Relaxed structures from a DFT study of gaseous InMe2(acac); name: (acetylacetonato)dimethylindium

They can include metastable forms and fragments. An ion may have rearranged or come apart. Learned potentials proposed many of the starting structures.

The neutral form of InMe2(acac) (7 C, 13 H, 1 In and 2 O atoms, singlet), relaxed in ωB97X-D3(BJ):
23
pbc="F F F"
In -0.868 1.491 0.432
C -0.739 2.888 -1.171
H -0.149 2.444 -1.986
H -0.248 3.82 -0.852
H -1.736 3.142 -1.561
C -1.714 1.334 2.381
H -1.33 2.119 3.049
H -2.811 1.417 2.347
H -1.452 0.354 2.807
C 3.035 -0.669 0.526
C 1.572 -0.416 0.245
O 1.137 0.711 0.64
C 0.825 -1.416 -0.411
C -0.542 -1.359 -0.749
C -1.168 -2.544 -1.449
O -1.334 -0.391 -0.522
H 3.206 -0.591 1.611
H 3.375 -1.65 0.17
H 3.63 0.123 0.045
H 1.359 -2.327 -0.681
H -2.003 -2.916 -0.836
H -0.454 -3.358 -1.629
H -1.592 -2.206 -2.407

The cation of InMe2(acac) (7 C, 13 H, 1 In and 2 O atoms, charge +1, doublet), relaxed in ωB97X-D3(BJ):
23
pbc="F F F"
In -0.973 1.761 0.434
C -0.631 2.856 -1.324
H -0.007 2.265 -2.009
H -0.116 3.8 -1.095
H -1.584 3.089 -1.821
C -1.708 1.382 2.364
H -1.265 2.083 3.086
H -2.801 1.498 2.39
H -1.451 0.355 2.66
C 3.01 -0.678 0.61
C 1.574 -0.365 0.317
O 1.088 0.727 0.625
C 0.781 -1.413 -0.35
C -0.64 -1.331 -0.729
C -1.238 -2.53 -1.399
O -1.319 -0.323 -0.509
H 3.073 -1.568 1.258
H 3.538 -0.922 -0.327
H 3.493 0.176 1.1
H 1.3 -2.347 -0.586
H -1.154 -3.407 -0.737
H -0.678 -2.763 -2.319
H -2.292 -2.345 -1.639

The anion of InMe2(acac) (7 C, 13 H, 1 In and 2 O atoms, charge -1, doublet), relaxed in ωB97X-D3(BJ):
23
pbc="F F F"
In -0.822 1.179 0.632
C -0.618 2.508 -1.075
H -0.028 1.99 -1.849
H -0.096 3.442 -0.809
H -1.598 2.772 -1.508
C -1.894 1.677 2.451
H -1.464 2.566 2.942
H -2.958 1.882 2.247
H -1.834 0.831 3.155
C 3.087 -0.604 0.401
C 1.584 -0.496 0.335
O 1.081 0.465 1.125
C 0.833 -1.357 -0.486
C -0.559 -1.452 -0.668
C -1.151 -2.494 -1.583
O -1.478 -0.676 -0.072
H 3.418 -0.797 1.44
H 3.475 -1.411 -0.241
H 3.565 0.347 0.093
H 1.425 -2.074 -1.067
H -1.851 -3.148 -1.027
H -0.377 -3.129 -2.045
H -1.741 -2.02 -2.391
